BaAg2In2 (P4/nmm)

The starting structure is a guess, made by putting other elements into a known structure and scaling its cell.

Method
Our DFT code relaxed the cell in r2SCAN, with our DFT code's soft PAW datasets, plane waves to 500 eV, Gaussian smearing of 0.1 eV. That geometry also served for the hybrid HSE06 (our DFT code). A copy was also relaxed with PBEsol (our DFT code) and the machine-learned potential PET-OMAD-S.

Computing times, on virtual CPUs of a shared AMD EPYC server
Method | k-points | One run
r2SCAN (our DFT code) | 7×7×3 | 70 s on 1 CPU
r2SCAN (VASP) | 7×7×3 | not given
PBEsol (our DFT code) | 7×7×3 | 42 s on 1 CPU
r2SCAN+SOC (our DFT code) | 7×7×3 | 60 s on 2 CPUs
HSE06 (our DFT code) | 7×7×3 | 67 s on 8 CPUs
PET-OMAD-S | n/a | under 1 s on 1 CPU
One run is the wall time to compute the 10-atom cell from scratch, at fixed geometry with those k-points, plus any analysis of its bands, orbitals and charges, which differs between methods.

HSE06 tends to make a metal's bands too wide and its moments too large, so a GGA is often nearer to measurement. The density of states is a broadened average over interpolated bands, and can be 20% or more from the value at the Fermi level itself.

Structure
The crystal is tetragonal, P4/nmm (No. 129, origin choice 1), with a = 4.841 Å, c = 11.526 Å. Its sites are Ag 2a (0, 0, 0), 2c (0, 1/2, 0.3662); In 2b (0, 0, 1/2), 2c (0, 1/2, 0.1211); Ba 2c (1/2, 0, 0.2473).

Stability
At 0 K, PBEsol finds a vibration that is very soft or unstable.

Properties
Method | Formation energy (eV/atom) | Volume per atom (Å³) | Density of states at E_F (states/eV per atom) | Highest phonon at Γ (cm⁻¹)
r2SCAN | −0.353 | 27.01 | 0.63 | n/a
HSE06 | n/a | n/a | 0.56 | n/a
PBEsol | −0.309 | 25.97 | 0.66 | 149
PET-OMAD-S | −0.301 | 26.05 | n/a | 148

It has no band gap in r2SCAN. It has none in HSE06 either.